Relaxed structures from a DFT study of the reaction Si-O + H2O → Si-OH + H-O of one molecule with one Si-O bond in amorphous Si2N2O

They can include metastable forms, forms that only their symmetry keeps from distorting, and reference structures, such as a clean host or a free molecule. Many lattices were held, and may come from another functional. Learned potentials proposed many of the starting structures, and made any amorphous part.

A cell of the film with the gas or its products, at a minimum along the reaction's path (2 H, 44 N, 23 O and 44 Si atoms), relaxed in r2SCAN+rVV10:
113
Lattice="11.0211 -0.1372 0.0608 -0.1372 10.9211 0.0347 0.0607 0.0347 10.7902" pbc="T T T"
Si 1.761 1.786 0.305
N 10.354 7.396 0.257
N 6.613 2.127 0.436
Si 2.349 8.062 0.422
Si 9.268 6.149 0.771
O 5.923 6.966 0.828
N 3.029 0.758 0.908
Si 5.64 3.528 0.898
N 9.79 4.447 0.936
N 3.154 6.603 0.965
Si 6.306 0.568 1.167
O 9.885 9.907 1.198
O 1.182 2.869 1.336
Si 10.689 8.529 1.474
N 1.397 8.814 1.577
Si 0.047 3.892 1.877
O 7.601 0.09 2.022
N 4.513 2.807 2.034
O 1.028 5.181 2.117
O 5.151 0.21 2.247
N 6.093 4.722 2.17
Si 6.61 6.388 2.208
N 8.327 6.71 2.184
Si 3.9 1.248 2.317
Si 2.455 5.882 2.409
O 0.709 0.734 2.833
N 10.554 7.98 3.05
N 10.245 2.935 3.219
Si 4.831 4.058 3.152
O 3.523 4.976 3.202
Si 1.233 8.416 3.25
O 5.998 7.204 3.504
Si 7.605 0.078 3.672
N 2.032 6.975 3.698
Si 9.367 6.963 3.66
O 7.842 2.812 3.805
N 3.416 0.905 3.946
Si 10.56 1.333 3.85
O 9.873 5.404 3.852
Si 9.003 3.98 4.039
Si 1.756 0.47 4.097
N 9.253 0.193 4.255
N 1.533 9.672 4.341
N 6.321 0.983 4.421
N 7.296 9.414 4.442
O 5.258 3.519 4.617
O 7.654 4.94 4.674
Si 6.012 8.316 4.705
Si 4.829 0.236 4.885
Si 6.612 2.632 4.859
N 4.641 9.396 4.933
N 0.728 1.445 5.113
H 7.868 5.609 5.342
Si 1.87 6.451 5.345
N 9.204 7.833 5.277
Si 8.78 9.579 5.26
O 9.603 3.495 5.622
O 2.641 5.077 5.736
N 0.234 6.296 5.985
Si 1.641 9.304 5.984
H 8.909 2.961 6.099
N 5.546 7.403 6.223
N 2.512 7.819 6.184
Si 4.141 8.37 6.245
N 4.908 0.692 6.581
N 7.027 2.752 6.565
Si 10.396 4.739 6.602
Si 10.372 7.561 6.55
O 2.351 10.631 6.587
Si 0.863 2.094 6.676
N 0.155 9.217 6.717
O 8.854 10.064 6.841
N 0.623 3.837 6.966
Si 2.333 4.123 7.038
N 2.517 2.389 7.177
N 8.843 5.126 7.356
Si 5.923 1.728 7.492
Si 3.666 10.732 7.562
Si 7.467 4.064 7.666
Si 10.258 10.254 7.697
N 10.811 1.058 7.754
Si 5.906 6.79 7.831
N 4.089 9.132 7.779
N 6.097 5.087 7.872
O 3.275 4.771 8.207
N 10.112 7.214 8.227
O 7.376 7.396 8.219
N 4.891 2.725 8.457
Si 8.659 6.445 8.528
O 6.849 0.94 8.568
Si 3.302 2.12 8.678
Si 4.801 4.389 8.771
N 3.495 0.463 9.033
N 4.645 6.953 9.136
Si 3.464 8.242 9.069
N 7.974 3.321 9.165
Si 10.53 1.767 9.321
N 10.358 9.616 9.308
O 10.533 3.379 9.45
Si -0.005 8.119 9.416
N 1.73 7.901 9.547
Si 7.59 1.778 9.759
O 2.517 2.764 9.934
N 9.102 1.016 10.052
Si 9.219 4.133 10.128
N 8.589 5.742 10.061
N 0.515 1.057 10.371
N 5.029 4.627 10.477
N 3.645 9.073 10.577
Si 3.886 10.734 10.592
Si 10.094 10.728 10.603
O 5.547 10.775 10.717
Si 4.729 6.314 10.816

A cell of the film after the reaction (2 H, 44 N, 23 O and 44 Si atoms), relaxed in r2SCAN+rVV10:
113
Lattice="11.0211 -0.1372 0.0608 -0.1372 10.9211 0.0347 0.0607 0.0347 10.7902" pbc="T T T"
Si 1.735 1.751 0.303
N 10.345 7.37 0.254
N 6.591 2.122 0.448
Si 2.317 8.073 0.43
Si 9.254 6.133 0.764
O 5.898 6.996 0.801
N 3.034 0.765 0.905
Si 5.63 3.536 0.903
N 9.79 4.432 0.928
N 3.156 6.63 0.966
Si 6.285 0.565 1.173
O 9.819 9.871 1.209
O 1.155 2.809 1.347
Si 10.626 8.493 1.494
N 1.341 8.801 1.587
Si 0.06 3.89 1.856
O 7.583 0.079 2.019
O 1.129 5.112 2.029
N 4.506 2.826 2.064
N 8.305 6.715 2.131
N 6.099 4.741 2.159
Si 6.606 6.414 2.155
O 5.137 0.224 2.265
Si 3.884 1.262 2.324
Si 2.475 5.898 2.405
O 0.717 0.702 2.842
N 10.472 7.958 3.07
N 10.227 2.887 3.182
Si 4.848 4.089 3.159
O 3.572 5.046 3.228
Si 1.147 8.4 3.26
O 6.015 7.188 3.505
O 10.077 5.383 3.563
Si 7.601 0.049 3.665
Si 9.282 6.861 3.698
N 1.982 6.966 3.689
Si 10.54 1.282 3.807
O 7.814 3.091 3.937
N 3.407 0.909 3.958
Si 9.112 4.081 3.956
Si 1.747 0.462 4.125
N 9.242 0.183 4.23
N 6.341 1.013 4.399
N 1.489 9.662 4.356
O 8.103 5.504 4.529
N 7.296 9.41 4.455
O 5.327 3.61 4.637
Si 6.014 8.313 4.702
H 7.18 5.534 4.826
Si 4.838 0.245 4.88
Si 6.624 2.628 4.915
N 4.651 9.401 4.931
N 0.695 1.487 5.115
H 10.571 3.162 5.213
Si 1.86 6.448 5.335
N 9.245 7.869 5.301
Si 8.796 9.568 5.26
O 9.795 3.694 5.505
O 2.618 5.062 5.726
N 0.236 6.312 5.993
Si 1.644 9.291 5.993
N 5.548 7.39 6.214
N 2.525 7.808 6.169
Si 4.145 8.366 6.241
N 4.914 0.691 6.575
N 6.971 2.753 6.596
Si 10.377 7.575 6.569
O 2.362 10.639 6.551
Si 0.875 2.075 6.72
Si 10.42 4.789 6.675
N 0.194 9.203 6.787
O 8.885 10.091 6.828
N 0.625 3.832 7.023
Si 2.334 4.118 7.041
N 2.534 2.382 7.162
N 8.852 5.091 7.379
Si 5.9 1.731 7.514
Si 3.663 10.732 7.551
Si 7.493 4.026 7.671
Si 10.268 10.24 7.72
N 10.844 1.03 7.789
Si 5.909 6.776 7.831
N 4.075 9.13 7.773
N 6.113 5.073 7.879
O 3.282 4.767 8.201
N 10.11 7.182 8.236
O 7.375 7.387 8.217
N 4.873 2.716 8.494
Si 8.648 6.421 8.528
O 6.82 0.927 8.585
Si 3.286 2.116 8.685
Si 4.806 4.385 8.774
N 3.485 0.458 9.025
N 4.632 6.954 9.123
Si 3.442 8.239 9.066
N 7.964 3.297 9.183
Si 10.519 1.734 9.348
N 10.321 9.587 9.323
Si -0.019 8.099 9.424
O 10.524 3.342 9.467
N 1.717 7.892 9.547
Si 7.573 1.76 9.77
O 2.454 2.741 9.917
N 9.079 0.989 10.059
Si 9.213 4.113 10.128
N 8.573 5.718 10.059
N 0.488 1.006 10.399
N 5.012 4.633 10.483
N 3.613 9.079 10.573
Si 3.875 10.732 10.587
Si 10.055 10.69 10.619
O 5.534 10.761 10.731
Si 4.706 6.327 10.804

A cell of the film with the gas or its products, at a minimum along the reaction's path (2 H, 44 N, 23 O and 44 Si atoms), relaxed in r2SCAN+rVV10:
113
Lattice="10.8818 0.0427 0.0285 0.0427 10.5321 -0.1121 0.0285 -0.1121 10.9284" pbc="T T T"
Si 1.575 7.904 -0.048
Si 2.828 0.196 0.086
Si 0.682 2.428 0.277
N 9.204 5.296 0.257
Si 7.143 0.127 0.604
Si 8.854 3.572 0.553
Si 2.272 5.059 0.622
Si 5.175 6.117 0.723
N 3.874 5.093 1.338
N 6.828 6.487 1.271
N 4.657 7.686 1.33
O 6.705 9.446 1.39
O 7.186 1.424 1.539
Si 8.521 6.318 1.52
N 9.346 7.915 1.492
N 3.463 0.046 1.634
N 1.813 7.955 1.63
Si 3.371 8.773 1.73
O 1.257 5.417 1.847
N 0.845 2.476 1.893
Si 6.239 7.987 1.892
N 8.947 3.041 2.262
Si 1.426 6.757 2.755
Si 7.721 2.01 2.944
O 0.114 9.706 2.94
Si 10.555 2.881 2.988
Si 10.053 8.43 3.034
Si 3.772 5.245 3.093
O 8.754 5.765 3.077
Si 3.37 0.273 3.348
N 3.59 9.134 3.444
N 6.646 7.997 3.534
N 5.35 5.394 3.704
N 2.829 6.567 3.681
N 10.903 7.09 3.711
N 2.924 3.982 3.826
N 7.253 0.494 3.922
O 1.938 0.767 3.872
O 10.328 1.607 4.071
N 6.721 2.872 4.058
N 10.865 4.254 4.068
Si 0.441 0.286 4.197
Si 9.946 5.705 4.225
O 8.986 8.887 4.156
Si 7.454 9.364 4.208
N 4.368 1.337 4.305
Si 6.059 6.738 4.59
Si 3.422 7.899 4.56
Si 6.052 1.418 4.721
Si 6.043 4.255 4.786
Si 3.538 2.783 4.871
Si 1.489 4.226 4.871
N 4.846 7.531 5.411
N 6.868 5.539 5.604
N 2.046 2.838 5.709
O 6.918 9.283 5.719
N 0.497 10.245 5.749
N 4.857 3.474 5.864
O 1.251 5.451 5.989
N 9.508 5.835 5.985
N 2.644 8.259 6.039
O 9.18 1.192 6.42
O 8.012 3.478 6.507
N 6.325 1.28 6.587
Si 8.105 5.117 6.711
Si 1.288 8.992 6.679
H 4.878 5.637 6.849
Si 0.048 6.131 6.893
Si 4.114 7.948 6.896
Si 6.348 10.03 7.003
Si 10.614 0.778 7.072
Si 7.965 1.998 7.085
O 0.291 7.74 7.074
Si 5.045 2.498 7.274
N 4.726 9.616 7.315
Si 2.078 2.649 7.361
O 4.406 6.192 7.495
N 3.539 1.688 7.559
O 0.631 1.965 7.669
O 6.559 7.224 7.834
O 2.175 4.1 8.105
N 1.939 9.834 8.095
Si 3.484 0.066 8.235
N 7.555 9.657 8.167
N 10.277 10.472 8.409
N 7.977 5.118 8.497
N 10.738 5.517 8.577
N 8.088 1.67 8.736
N 5.823 3.111 8.662
O 3.808 7.825 8.752
Si 5.303 6.955 8.938
Si 7.379 8.157 8.931
H 3.1 7.177 9.037
Si 8.661 0.097 9.085
Si 1.317 4.862 9.28
Si 6.633 4.477 9.448
Si 0.745 10.106 9.359
Si 9.241 5.799 9.503
Si 6.775 2.11 9.729
N 8.778 7.479 9.669
O 3.854 0.407 9.786
O 6.058 8.152 9.905
N 5.426 5.597 9.965
N 2.037 6.206 10.243
N 0.276 8.676 10.286
O 6.264 0.709 10.356
N 1.329 0.774 10.557
N 1.53 3.756 10.581
N 8.674 10.059 10.628
O 10.012 2.575 10.679
N 7.288 3.424 10.707
O 2.804 8.934 10.688
Si 9.53 8.538 10.84

A cell of the film after the reaction (2 H, 44 N, 23 O and 44 Si atoms), relaxed in r2SCAN+rVV10:
113
Lattice="10.8818 0.0427 0.0285 0.0427 10.5321 -0.1121 0.0285 -0.1121 10.9284" pbc="T T T"
Si 1.592 7.874 -0.073
Si 2.827 0.184 0.076
Si 0.689 2.422 0.288
N 9.214 5.296 0.264
Si 7.161 0.128 0.612
Si 8.866 3.572 0.559
Si 2.261 5.045 0.648
Si 5.185 6.107 0.736
N 6.839 6.483 1.286
N 3.877 5.096 1.357
N 4.674 7.684 1.35
O 6.718 9.444 1.394
O 7.211 1.423 1.548
Si 8.534 6.317 1.527
N 9.352 7.919 1.495
N 3.491 10.52 1.515
N 1.854 7.978 1.608
Si 3.41 8.741 1.824
N 0.852 2.478 1.906
O 1.268 5.42 1.889
Si 6.262 7.984 1.904
N 8.955 3.053 2.271
Si 1.44 6.786 2.752
O 0.118 9.716 2.934
Si 7.733 2.02 2.952
Si 10.561 2.893 2.997
Si 10.053 8.442 3.035
Si 3.778 5.267 3.106
O 8.767 5.779 3.088
Si 3.372 0.287 3.349
N 3.617 9.156 3.496
N 6.643 8.01 3.553
N 5.354 5.419 3.721
N 2.847 6.606 3.679
N 10.916 7.111 3.711
N 2.925 4.013 3.841
N 7.251 0.508 3.93
O 1.938 0.773 3.865
O 10.327 1.616 4.077
N 6.728 2.889 4.057
N 10.866 4.263 4.08
Si 0.44 0.294 4.197
Si 9.959 5.722 4.234
O 8.988 8.904 4.154
Si 7.456 9.38 4.221
N 4.368 1.365 4.288
Si 6.063 6.755 4.618
Si 3.436 7.907 4.602
Si 6.052 1.439 4.723
Si 6.053 4.271 4.788
Si 3.54 2.806 4.875
Si 1.489 4.243 4.879
N 4.856 7.543 5.457
N 6.877 5.548 5.616
N 2.044 2.851 5.709
O 6.933 9.299 5.736
N 0.501 10.255 5.747
N 4.866 3.487 5.861
O 1.256 5.471 5.991
N 9.517 5.85 5.994
N 2.644 8.265 6.061
O 9.181 1.192 6.423
O 8.032 3.486 6.511
N 6.329 1.299 6.587
Si 8.118 5.125 6.721
Si 1.287 9.003 6.682
H 4.926 5.681 6.854
Si 0.057 6.146 6.909
Si 4.107 7.981 6.94
Si 6.344 10.05 7.011
Si 10.616 0.785 7.074
Si 7.971 2.006 7.089
O 0.285 7.759 7.079
Si 5.055 2.524 7.276
N 4.71 9.679 7.288
Si 2.067 2.681 7.363
O 4.404 6.169 7.513
N 3.537 1.74 7.564
O 0.63 1.974 7.671
O 6.549 7.211 7.845
O 2.165 4.121 8.111
N 1.944 9.862 8.087
Si 3.475 0.128 8.206
N 7.53 9.653 8.193
N 10.279 10.467 8.407
N 7.988 5.117 8.507
N 10.747 5.532 8.589
N 8.092 1.662 8.737
N 5.839 3.112 8.667
O 3.844 7.803 8.712
Si 5.273 6.9 8.928
Si 7.348 8.145 8.951
Si 8.66 0.086 9.085
Si 1.327 4.875 9.305
H 3.554 8.469 9.436
Si 0.745 10.098 9.361
Si 6.65 4.472 9.461
Si 9.249 5.806 9.51
Si 6.785 2.106 9.735
N 8.766 7.482 9.678
O 3.854 0.413 9.777
O 6.029 8.115 9.923
N 5.434 5.571 9.986
N 2.001 6.17 10.31
N 0.285 8.663 10.285
O 6.269 0.711 10.374
O 2.81 8.919 10.535
N 1.327 0.758 10.573
N 1.542 3.735 10.592
N 8.687 10.06 10.633
O 10.019 2.566 10.69
N 7.302 3.416 10.714
Si 9.536 8.535 10.839
